Relaxed surfaces of Bi25FeO40 (P23)

Miller indices refer to the conventional cell with roughly a = 10.4 Å. A slab's termination, or an adsorbate's site, needn't be the most stable one. Unless it was free, the lattice is the bulk crystal's, which may come from another functional.

A (111) slab (50 Bi, 2 Fe and 80 O atoms, net moment 8 μB), relaxed in r2SCAN+U with the first 62 atoms held:
132
Lattice="14.5007 0 0 7.2503 12.558 0 0 0 25.4003" pbc="T T F"
Bi 15.861 5.069 10.364
Bi 10.96 8.846 10.364
Bi 16.681 11.201 10.364
O 15.302 2.521 10.482
O 9.033 10.604 10.482
O 19.167 11.991 10.482
O 12.775 4.218 10.69
O 18.961 8.954 10.69
O 11.766 11.944 10.69
Fe 14.501 8.372 11.288
Bi 8.294 2.215 11.407
Bi 13.457 2.247 11.363
Bi 5.022 4.267 11.407
Bi 8.435 6.076 11.407
Bi 20.327 10.53 11.363
Bi 9.718 12.339 11.363
O 7.25 4.186 11.621
O 14.501 6.574 11.923
O 12.944 9.271 11.923
O 16.058 9.271 11.923
O 6.449 1.476 11.96
O 17.051 4.694 12.036
O 9.998 4.848 11.96
Bi 12.113 5.662 12.042
O 5.304 6.235 11.96
Bi 18.041 7.659 12.042
O 10.04 8.002 12.036
Bi 13.348 11.795 12.042
O 16.411 12.42 12.036
O 0 0 12.25
O 14.501 3.105 13.15
O 9.939 11.006 13.15
O 19.062 11.006 13.15
Bi 10.848 0.465 13.298
Bi 2.229 2.931 13.298
Bi 8.674 9.163 13.298
O 8.976 2.238 13.491
O 4.7 3.665 13.491
O 8.075 6.655 13.491
O 4.53 0.557 13.661
O 11.753 3.645 13.661
O 5.468 8.356 13.661
Bi 0 0 14.248
Bi 15.529 6.448 14.263
Bi 12.32 8.444 14.263
Bi 15.653 10.224 14.263
Bi 5.89 2.214 14.401
Bi 9.638 3.994 14.401
Bi 6.222 6.35 14.401
O 14.501 8.372 14.706
O 1.631 0.941 14.913
O 12.87 0.941 14.913
O 13.676 5.691 14.854
O 17.235 8.999 14.854
O 12.591 10.426 14.854
O 7.25 10.675 14.913
Bi 13.316 3.533 15.002
O 16.447 4.107 14.968
O 9.834 8.818 14.968
Bi 19.283 9.765 15.002
Bi 10.903 11.817 15.002
O 17.221 12.19 14.968
O 9.671 2.706 7.283
O 4.758 2.829 7.283
O 7.322 7.023 7.283
Bi 8.443 0.892 7.577
Bi 3.801 4.8 7.577
Bi 9.507 6.866 7.577
Bi 7.25 4.186 7.68
O 5.985 0.096 7.789
O 11.425 5.135 7.789
O 16.228 6.094 7.79
O 4.341 7.327 7.789
O 11.664 8.015 7.79
O 15.61 11.007 7.79
Bi 12.954 6.573 8.427
Bi 16.832 7.933 8.427
Bi 13.716 10.611 8.427
Bi 12.257 0.099 8.496
Bi 1.208 1.893 8.496
Bi 8.286 10.565 8.496
O 0 0 8.779
O 7.308 2.36 8.846
O 5.64 5.049 8.846
O 8.803 5.149 8.846
Bi 4.973 1.52 8.923
Bi 10.697 3.547 8.923
Bi 6.08 7.491 8.923
O 2.753 0.65 8.993
O 12.561 2.059 8.993
O 6.437 9.849 8.993
O 9.798 0.503 9.135
O 2.787 3.821 9.135
O 9.166 8.234 9.135
O 14.501 8.372 9.399
O 11.781 6.796 10.228
O 17.225 6.805 10.228
O 14.496 11.515 10.228
O 7.25 4.186 15.071
O 4.467 2.632 16.062
O 9.988 2.553 16.062
O 7.296 7.373 16.062
Bi 8.737 0.812 16.548
Bi 3.586 4.586 16.548
O 15.868 6.657 16.474
Bi 9.429 7.16 16.548
O 12.332 8.046 16.474
O 15.302 10.413 16.474
O 11.819 4.783 16.603
O 18.949 7.844 16.603
O 12.734 12.489 16.603
Fe 7.25 4.186 16.965
Bi 13.625 6.489 17.149
Bi 16.569 8.555 17.149
Bi 13.308 10.072 17.149
Bi 12.261 0.251 17.187
Bi 1.337 1.814 17.187
Bi 8.153 10.493 17.187
O 7.207 2.41 17.397
O 8.81 5.036 17.397
O 5.734 5.112 17.397
O 0 0 17.545
O 2.882 0.561 17.599
O 12.574 2.216 17.599
O 6.295 9.781 17.599
Bi 4.867 1.477 17.831
Bi 10.788 3.476 17.831
Bi 6.096 7.605 17.831
O 10.167 0.635 18.003
O 2.716 3.436 18.003
O 14.501 8.372 18.014
O 8.867 8.488 18.003

A (111) slab (50 Bi, 2 Fe and 80 O atoms, net moment 8.2 μB), relaxed in r2SCAN+U with the first 62 atoms held:
132
Lattice="14.5007 0 0 7.2503 12.558 0 0 0 25.4003" pbc="T T F"
Bi 15.861 5.069 10.364
Bi 10.96 8.846 10.364
Bi 16.681 11.201 10.364
O 15.302 2.521 10.482
O 9.033 10.604 10.482
O 19.167 11.991 10.482
O 12.775 4.218 10.69
O 18.961 8.954 10.69
O 11.766 11.944 10.69
Fe 14.501 8.372 11.288
Bi 8.294 2.215 11.407
Bi 13.457 2.247 11.363
Bi 5.022 4.267 11.407
Bi 8.435 6.076 11.407
Bi 20.327 10.53 11.363
Bi 9.718 12.339 11.363
O 7.25 4.186 11.621
O 14.501 6.574 11.923
O 12.944 9.271 11.923
O 16.058 9.271 11.923
O 6.449 1.476 11.96
O 17.051 4.694 12.036
O 9.998 4.848 11.96
Bi 12.113 5.662 12.042
O 5.304 6.235 11.96
Bi 18.041 7.659 12.042
O 10.04 8.002 12.036
Bi 13.348 11.795 12.042
O 16.411 12.42 12.036
O 0 0 12.25
O 14.501 3.105 13.15
O 9.939 11.006 13.15
O 19.062 11.006 13.15
Bi 10.848 0.465 13.298
Bi 2.229 2.931 13.298
Bi 8.674 9.163 13.298
O 8.976 2.238 13.491
O 4.7 3.665 13.491
O 8.075 6.655 13.491
O 4.53 0.557 13.661
O 11.753 3.645 13.661
O 5.468 8.356 13.661
Bi 0 0 14.248
Bi 15.529 6.448 14.263
Bi 12.32 8.444 14.263
Bi 15.653 10.224 14.263
Bi 5.89 2.214 14.401
Bi 9.638 3.994 14.401
Bi 6.222 6.35 14.401
O 14.501 8.372 14.706
O 1.631 0.941 14.913
O 12.87 0.941 14.913
O 13.676 5.691 14.854
O 17.235 8.999 14.854
O 12.591 10.426 14.854
O 7.25 10.675 14.913
Bi 13.316 3.533 15.002
O 16.447 4.107 14.968
O 9.834 8.818 14.968
Bi 19.283 9.765 15.002
Bi 10.903 11.817 15.002
O 17.221 12.19 14.968
O 9.67 2.714 7.287
O 4.766 2.826 7.287
O 7.315 7.018 7.287
Bi 8.447 0.895 7.578
Bi 3.802 4.795 7.578
Bi 9.502 6.868 7.578
Bi 7.25 4.186 7.688
O 5.992 0.095 7.796
O 11.422 5.142 7.796
O 16.215 6.088 7.816
O 4.336 7.321 7.796
O 11.666 8.029 7.816
O 15.621 10.999 7.816
Bi 12.953 6.574 8.429
Bi 16.831 7.931 8.429
Bi 13.718 10.611 8.429
Bi 12.257 0.103 8.497
Bi 1.211 1.892 8.497
Bi 8.283 10.563 8.497
O 0 0 8.779
Bi 4.978 1.52 8.924
O 7.316 2.361 8.857
Bi 10.695 3.551 8.924
O 5.637 5.041 8.857
O 8.798 5.156 8.857
Bi 6.078 7.487 8.924
O 2.754 0.648 8.997
O 12.562 2.061 8.997
O 6.435 9.849 8.997
O 9.799 0.507 9.141
O 2.79 3.818 9.141
O 9.162 8.233 9.141
O 14.501 8.372 9.407
O 11.783 6.797 10.236
O 17.224 6.806 10.236
O 14.495 11.513 10.236
O 7.25 4.186 15.241
O 4.481 2.641 16.052
O 9.973 2.56 16.052
O 7.297 7.357 16.052
Bi 8.73 0.8 16.537
Bi 3.578 4.598 16.537
O 15.865 6.655 16.475
Bi 9.443 7.16 16.537
O 12.332 8.049 16.475
O 15.305 10.412 16.475
O 11.807 4.782 16.578
O 18.957 7.834 16.578
O 12.739 12.5 16.578
Fe 7.25 4.186 17.013
Bi 13.624 6.49 17.146
Bi 16.569 8.553 17.146
Bi 13.309 10.072 17.146
Bi 12.26 0.257 17.184
Bi 1.343 1.812 17.184
Bi 8.148 10.489 17.184
O 7.154 2.408 17.413
O 8.838 4.991 17.413
O 5.759 5.159 17.413
O 0 0 17.531
O 2.886 0.557 17.577
O 12.575 2.221 17.577
O 6.289 9.78 17.577
Bi 4.878 1.483 17.822
Bi 10.777 3.483 17.822
Bi 6.096 7.592 17.822
O 10.159 0.653 17.995
O 2.736 3.433 17.995
O 14.501 8.372 18.009
O 8.855 8.471 17.995

A (110) slab (50 Bi, 2 Fe and 80 O atoms, net moment 10 μB), relaxed in r2SCAN+U with the first 56 atoms held:
132
Lattice="10.2535 0 0 0 14.5007 0 0 0 29.13" pbc="T T F"
O 0.116 4.53 11.741
O 5.257 11.711 11.764
Bi 4.98 3.71 11.968
Bi 10.085 10.848 11.984
Bi 1.896 5.89 12.092
Bi 6.933 13.077 12.125
Bi 8.357 6.098 12.3
Bi 3.321 13.316 12.363
O 4.026 7.25 12.497
O 9.1 0 12.571
O 3.77 1.947 12.722
O 8.864 9.16 12.666
O 1.39 8.976 12.85
O 6.484 1.783 12.887
Bi 3.35 9.638 13.12
Bi 8.409 2.468 13.169
Bi 6.903 9.431 13.328
Bi 1.844 2.229 13.407
O 7.698 4.516 13.49
O 2.637 11.753 13.523
O 1.901 0 13.629
O 2.556 4.7 13.674
O 10.138 6.449 13.66
O 7.1 7.25 13.731
O 7.616 11.917 13.687
O 4.997 13.676 13.73
Bi 5.273 6.222 14.48
Bi 0.169 8.294 14.538
Bi 5.273 1.028 14.65
Bi 0.169 13.457 14.592
O 7.1 0 15.399
O 4.997 8.075 15.4
O 7.616 9.834 15.443
O 10.138 0.801 15.47
O 2.556 2.55 15.456
O 1.901 7.25 15.501
O 7.698 2.734 15.64
O 2.637 9.998 15.607
Bi 1.844 5.022 15.723
Bi 6.903 12.32 15.802
Bi 8.409 4.783 15.961
Bi 3.35 12.113 16.01
O 6.484 5.468 16.243
O 1.39 12.775 16.28
O 3.77 5.304 16.408
O 8.864 12.591 16.464
O 4.026 0 16.633
O 9.1 7.25 16.559
Bi 8.357 1.153 16.83
Bi 3.321 8.435 16.767
Bi 1.896 1.36 17.038
Bi 6.933 8.674 17.005
Bi 10.085 10.903 17.146
Bi 4.98 3.541 17.162
O 0.116 2.72 17.389
O 5.257 10.04 17.366
Bi 9.736 6.282 7.594
Bi 4.751 13.466 7.589
O 7.64 7.047 7.948
O 2.647 14.33 7.858
O 5.171 0.921 8.126
O 10.129 8.17 8.247
O 2.485 10.346 8.295
O 2.478 2.985 8.412
O 7.674 3.095 8.385
O 7.461 10.12 8.504
Bi 1.751 12.407 8.677
Bi 3.2 5.044 8.771
Bi 6.773 5.098 8.763
Bi 8.326 12.038 8.76
O 1.196 5.583 8.907
O 6.42 12.823 8.895
O 9.072 14.428 9.156
O 3.773 12.573 9.335
Bi 3.284 1.386 9.353
O 8.842 5.32 9.373
Bi 6.959 1.523 9.479
O 3.813 7.144 9.521
Bi 8.258 8.531 9.502
Bi 1.839 8.829 9.53
Bi 10.201 3.607 9.85
Bi 4.961 10.648 9.94
O 5.332 2.887 10.108
O 0.057 10.083 10.1
Bi 10.077 0.216 10.841
O 6.242 5.689 10.812
O 1.07 13.027 10.753
O 1.271 1.598 10.879
O 3.163 4.51 10.88
Fe 5.027 7.256 10.914
O 8.324 11.827 10.905
O 8.701 2.292 10.967
O 6.117 8.803 10.962
O 3.145 10.043 10.993
O 3.145 11.708 18.137
O 8.701 4.958 18.163
O 8.324 9.924 18.225
O 6.117 12.948 18.168
Fe 5.027 14.495 18.216
O 6.242 1.562 18.318
O 3.163 2.74 18.25
O 1.271 5.652 18.251
Bi 10.077 7.034 18.289
O 1.07 8.724 18.377
O 5.332 4.363 19.022
O 0.057 11.668 19.03
Bi 4.961 11.103 19.19
Bi 10.201 3.643 19.28
O 3.813 0.107 19.609
Bi 1.839 12.922 19.6
Bi 8.258 13.22 19.628
Bi 6.959 5.727 19.651
O 8.842 1.93 19.757
Bi 3.284 5.864 19.777
O 3.773 9.178 19.795
O 9.072 7.323 19.974
O 1.196 1.667 20.223
O 6.42 8.928 20.235
Bi 3.2 2.206 20.359
Bi 6.773 2.153 20.367
Bi 8.326 9.713 20.37
Bi 1.751 9.344 20.453
O 7.461 11.631 20.626
O 7.674 4.155 20.745
O 2.478 4.266 20.718
O 2.485 11.405 20.835
O 10.129 13.581 20.883
O 5.171 6.33 21.004
O 7.64 0.203 21.182
O 2.647 7.421 21.272
Bi 9.736 0.968 21.536
Bi 4.751 8.285 21.541

A (111) slab (50 Bi, 2 Fe and 80 O atoms, net moment 10 μB), relaxed in r2SCAN+U with the first 59 atoms held:
132
Lattice="14.5007 0 0 7.2503 12.558 0 0 0 25.5321" pbc="T T F"
O 16.227 6.424 10.572
O 11.95 7.851 10.572
O 15.325 10.841 10.572
O 11.781 4.743 10.742
O 19.003 7.831 10.742
O 12.718 12.542 10.742
Bi 12.32 0.072 11.345
Bi 1.153 1.853 11.345
Bi 7.25 4.186 11.329
Bi 8.278 10.634 11.345
Bi 13.141 6.4 11.483
Bi 16.889 8.18 11.483
Bi 13.473 10.536 11.483
O 0 0 11.787
O 2.734 0.627 11.936
O 12.591 2.055 11.936
O 6.426 9.877 11.936
O 7.25 2.303 11.995
O 5.62 5.127 11.995
O 8.881 5.127 11.995
O 9.834 0.446 12.05
Bi 4.783 1.393 12.084
Bi 10.903 3.445 12.084
O 2.72 3.818 12.05
Bi 6.066 7.719 12.084
O 9.197 8.293 12.05
O 14.501 8.372 12.382
O 11.71 6.761 13.15
O 17.291 6.761 13.15
O 14.501 11.594 13.15
Bi 15.861 5.069 13.365
Bi 10.96 8.846 13.365
Bi 16.681 11.201 13.365
O 15.302 2.521 13.483
O 9.033 10.604 13.483
O 19.167 11.991 13.483
O 12.775 4.218 13.691
O 18.961 8.954 13.691
O 11.766 11.944 13.691
Fe 14.501 8.372 14.289
Bi 8.294 2.215 14.409
Bi 13.457 2.247 14.365
Bi 5.022 4.267 14.409
Bi 8.435 6.076 14.409
Bi 20.327 10.53 14.365
Bi 9.718 12.339 14.365
O 7.25 4.186 14.622
O 14.501 6.574 14.925
O 12.944 9.271 14.925
O 16.058 9.271 14.925
O 6.449 1.476 14.961
O 17.051 4.694 15.037
O 9.998 4.848 14.961
Bi 12.113 5.662 15.044
O 5.304 6.235 14.961
Bi 18.041 7.659 15.044
O 10.04 8.002 15.037
Bi 13.348 11.795 15.044
O 16.411 12.42 15.037
O 14.625 3.705 7.189
O 10.397 10.598 7.189
O 18.48 10.813 7.189
Bi 11.012 0.37 7.475
Bi 2.065 2.836 7.475
Bi 8.674 9.352 7.475
O 4.306 0.769 7.75
O 11.681 3.345 7.75
O 5.763 8.444 7.75
O 9.126 1.755 7.846
O 4.208 3.777 7.846
O 8.418 7.026 7.846
Fe 0 0 8.446
Bi 5.569 2.333 8.351
Bi 9.696 3.656 8.351
Bi 6.486 6.569 8.351
Bi 15.539 6.4 8.543
Bi 12.274 8.458 8.543
Bi 15.689 10.258 8.543
O 12.824 0.624 8.742
O 1.379 1.14 8.742
O 14.501 8.372 8.743
O 7.548 10.793 8.742
Bi 13.382 3.585 8.888
Bi 19.205 9.797 8.888
Bi 10.915 11.734 8.888
O 13.634 5.789 9.081
O 17.171 8.913 9.081
O 12.697 10.414 9.081
O 16.34 4.026 9.227
O 9.818 8.952 9.227
O 17.345 12.137 9.227
O 7.25 4.186 9.344
Bi 8.672 0.808 10.312
O 4.644 2.649 10.295
O 9.885 2.697 10.295
Bi 3.614 4.644 10.312
Bi 9.465 7.106 10.312
O 7.222 7.212 10.295
O 0 0 15.251
O 14.495 3.063 16.133
O 9.906 11.032 16.133
O 19.102 11.022 16.133
O 8.869 2.345 16.515
O 4.846 3.704 16.515
O 8.035 6.509 16.515
Bi 10.785 0.38 16.55
Bi 2.187 3.028 16.55
Bi 8.779 9.15 16.55
O 4.592 0.562 16.688
O 11.718 3.696 16.688
O 5.441 8.3 16.688
Bi 15.395 6.408 17.041
Bi 12.353 8.579 17.041
Bi 15.754 10.128 17.041
Bi 6.207 2.233 17.15
Bi 9.464 4.259 17.15
Bi 6.081 6.066 17.15
Bi 0 0 17.274
O 13.525 5.687 17.514
O 17.314 8.869 17.514
O 12.664 10.559 17.514
O 7.25 4.186 17.643
O 14.501 8.372 17.605
O 1.671 0.95 17.822
O 12.843 0.972 17.822
O 7.237 10.636 17.822
Bi 13.418 3.588 17.919
Bi 19.185 9.826 17.919
Bi 10.899 11.702 17.919
O 16.006 4.333 17.959
O 10.251 9.088 17.959
O 17.246 11.695 17.959

A (211) slab (75 Bi, 3 Fe and 120 O atoms, net moment 15 μB), relaxed in r2SCAN+U with the first 73 atoms held:
198
Lattice="14.5007 0 0 0 17.7596 0 0 0 27.5968" pbc="T T F"
O 8.075 0.607 11.445
O 8.051 9.552 11.416
Bi 9.638 15.554 11.417
Bi 13.348 5.935 11.793
Bi 13.316 14.919 11.83
O 1.91 6.527 11.995
O 1.947 15.472 11.989
Bi 1.028 0.154 12.104
Bi 8.674 3.035 12.099
Bi 6.222 0.016 12.202
O 5.468 2.154 12.172
O 7.25 6.586 12.243
Bi 1.044 8.955 12.187
Bi 6.206 9 12.156
O 5.524 11.083 12.178
Bi 8.61 11.994 12.154
O 7.25 15.435 12.328
O 13.676 17.003 12.409
O 13.7 8.074 12.461
O 4.46 13.66 12.515
O 10.041 13.66 12.515
O 4.562 4.822 12.574
O 9.939 4.822 12.574
Bi 12.32 2.036 12.77
Bi 12.272 10.89 12.871
O 0 10.742 13.045
O 0 1.821 13.163
Bi 1.153 3.715 13.363
Bi 3.598 6.675 13.386
Bi 3.71 15.554 13.413
O 2.734 2.362 13.512
Bi 1.185 12.595 13.474
O 9.834 2.154 13.559
O 9.801 11.083 13.606
O 2.748 11.253 13.585
O 11.781 6.641 13.759
O 11.711 15.548 13.756
Bi 4.783 3.035 13.907
Bi 4.862 11.994 13.935
O 12.591 3.708 13.988
O 12.554 12.561 14.047
O 7.25 0.458 14.126
O 7.25 3.923 14.126
Bi 7.25 5.92 14.126
O 7.25 9.213 14.126
O 7.25 12.893 14.126
Fe 7.25 14.8 14.126
O 1.783 17.173 14.11
Bi 9.431 0.016 14.198
O 1.726 8.282 14.158
Bi 9.479 9 14.207
O 11.917 0.721 14.573
Bi 10.903 4.97 14.591
O 11.95 9.628 14.634
Bi 10.791 13.876 14.6
O 2.72 5.333 14.683
O 2.79 14.202 14.708
O 4.516 0.607 14.753
O 4.503 9.552 14.788
Bi 13.077 16.81 14.917
Bi 13.141 7.956 15.009
O 5.693 15.435 15.025
O 8.807 15.435 15.025
O 5.62 6.586 15.068
O 8.881 6.586 15.068
Bi 2.468 0.755 15.52
O 0.801 3.632 15.602
Bi 2.388 9.635 15.603
O 0.824 12.447 15.631
Bi 6.098 0.016 15.979
Bi 6.066 9 16.016
O 9.16 0.607 16.181
O 9.197 9.552 16.175
O 1.068 6.576 7.536
O 1.266 15.696 7.655
Bi 13.849 15.033 7.788
Bi 13.663 5.926 7.899
O 12.924 16.946 7.95
Bi 1.056 8.761 8.027
Bi 1.297 0.304 8.138
Bi 8.134 6.324 8.138
O 13.241 8.129 8.064
Bi 8.204 15.186 8.132
O 13.816 12.677 8.172
O 2.901 1.671 8.3
O 11.459 1.66 8.417
O 13.789 3.753 8.439
O 11.56 10.567 8.431
O 6.284 5.551 8.456
O 6.311 14.519 8.471
Bi 5.029 16.802 8.743
Bi 4.863 7.878 8.796
O 2.062 11.029 8.753
O 7.296 16.978 8.764
O 7.237 8.065 8.907
Bi 11.421 3.535 9.261
Bi 8.588 9.762 9.342
Bi 11.382 12.424 9.324
Bi 8.607 0.911 9.369
O 2.519 8.077 9.38
O 9.951 8.208 9.383
O 9.948 17.099 9.435
Bi 12.114 0.029 9.597
Bi 12.179 8.958 9.632
Bi 0.294 11.751 9.638
O 4.356 12.714 9.619
O 2.514 17.093 9.607
O 4.189 3.881 9.668
O 0.129 1.069 9.883
O 8.903 5.442 9.889
O 14.425 6.247 9.947
O 5.174 9.589 9.941
O 14.449 9.708 9.86
O 8.874 14.32 9.921
Bi 2.194 14.977 9.928
O 14.412 15.112 9.936
O 5.367 0.713 9.957
Fe 14.473 2.968 9.958
Bi 2.152 5.794 9.987
Bi 3.556 1.987 10.259
Bi 5.794 4.847 10.534
O 11.74 6.322 10.535
O 4.681 6.682 10.505
Bi 3.534 11.057 10.453
O 4.736 15.632 10.48
O 10.066 2.412 10.609
O 10.016 11.326 10.61
Bi 5.858 13.826 10.594
O 11.684 15.281 10.628
O 12.944 12.144 10.762
O 12.82 3.414 10.913
O 1.353 3.727 10.942
O 1.454 12.565 11.066
Bi 9.777 6.695 11.298
Bi 8.27 12.087 16.084
Bi 13.429 3.058 16.286
Bi 1.383 5.953 16.28
O 14.422 9.61 16.335
Bi 13.455 11.827 16.319
Bi 1.48 14.788 16.304
Bi 8.331 3.13 16.359
O 12.787 5.188 16.389
O 12.751 14.036 16.362
O 14.429 0.71 16.547
O 2.856 7.71 16.675
O 11.693 7.785 16.747
O 6.484 11.08 16.681
O 11.755 16.632 16.745
O 6.517 2.149 16.838
O 2.709 16.69 16.755
Bi 5.009 13.866 16.978
Bi 4.985 5.048 17.09
O 7.242 4.806 17.237
O 7.311 13.635 17.237
Bi 8.36 15.607 17.234
Bi 8.439 6.8 17.417
O 9.931 14.174 17.623
Bi 10.669 0.548 17.717
O 2.591 5.208 17.84
O 9.905 5.322 17.771
Bi 10.677 9.545 17.758
O 2.803 14.227 17.802
O 14.384 7.128 18.009
O 5.398 15.647 17.972
O 4.648 0.611 18.12
Bi 12.411 6.289 18.114
Fe 0.045 8.991 18.116
O 4.688 9.598 18.096
Bi 12.179 14.964 18.089
O 14.44 3.353 18.248
O 5.291 6.774 18.157
O 8.927 11.34 18.311
Bi 0.126 0.045 18.432
O 9.041 2.522 18.38
O 14.404 12.199 18.354
O 14.351 15.829 18.37
Bi 2.219 3.133 18.552
O 1.768 9.626 18.574
Bi 3.504 7.912 18.671
O 9.661 8.053 18.74
Bi 3.591 16.529 18.682
O 9.684 16.82 18.669
O 4.711 3.597 18.801
Bi 6.155 10.971 18.835
O 4.967 12.585 18.809
Bi 5.977 1.994 18.904
Bi 2.002 11.762 18.894
O 1.897 0.578 19.132
O 11.646 12.529 19.076
O 11.811 3.705 19.203
O 13.162 9.688 19.192
Bi 9.665 12.945 19.351
Bi 9.842 4.086 19.486
O 13.318 0.988 19.668
Bi 13.773 3.036 20.224
Bi 13.439 11.5 20.19
O 1.423 3.419 20.419
O 1.052 11.617 20.696

A (100) slab (25 Bi, 1 Fe and 40 O atoms, net moment 5 μB), relaxed in r2SCAN+U with the first 31 atoms held:
66
Lattice="10.2535 0 0 0 10.2535 0 0 0 25.9826" pbc="T T F"
O 4.997 1.39 10.939
O 5.257 8.864 10.939
O 10.138 3.77 11.02
O 0.116 6.484 11.02
O 7.1 3.153 11.536
O 3.153 7.1 11.536
Bi 0.169 1.844 11.704
Bi 8.357 4.98 11.733
Bi 1.896 5.273 11.733
Bi 10.085 8.409 11.704
O 7.616 0.116 12.153
O 2.637 10.138 12.153
O 4.026 4.026 12.409
O 6.228 6.228 12.409
Bi 6.903 1.896 13.363
O 1.39 2.556 13.38
O 8.864 7.698 13.38
Bi 3.35 8.357 13.363
Fe 5.127 5.127 13.51
O 8.864 2.556 13.64
O 1.39 7.698 13.64
Bi 3.35 1.896 13.656
Bi 6.903 8.357 13.656
O 6.228 4.026 14.611
O 4.026 6.228 14.611
O 2.637 0.116 14.867
O 7.616 10.138 14.867
Bi 10.085 1.844 15.316
Bi 1.896 4.98 15.286
Bi 8.357 5.273 15.286
Bi 0.169 8.409 15.316
O 1.301 1.172 7.525
O 8.952 9.082 7.525
Bi 0 0 8.457
O 3.884 2.453 8.615
Bi 1.942 3.109 8.591
Bi 8.311 7.144 8.591
O 6.37 7.8 8.615
O 9.132 1.08 9.743
O 1.122 9.174 9.743
O 2.794 4.654 9.991
O 7.459 5.599 9.991
Bi 3.284 0.114 10.155
Bi 6.969 10.139 10.155
Bi 4.961 3.387 10.293
Bi 5.293 6.867 10.293
O 1.891 1.876 10.369
O 8.363 8.378 10.369
O 3.193 3.197 15.521
O 7.06 7.057 15.521
O 5.284 1.364 16.021
O 4.97 8.889 16.021
O 0.116 3.75 16.057
O 10.138 6.503 16.057
Bi 5.181 3.421 16.54
Bi 5.072 6.833 16.54
Bi 6.876 0.169 16.769
O 8.446 1.763 16.799
O 1.807 8.491 16.799
Bi 3.377 10.084 16.769
O 7.557 4.735 17.173
O 2.696 5.519 17.173
O 6.326 2.415 18.362
Bi 8.201 3.176 18.36
Bi 2.053 7.078 18.36
O 3.927 7.839 18.362
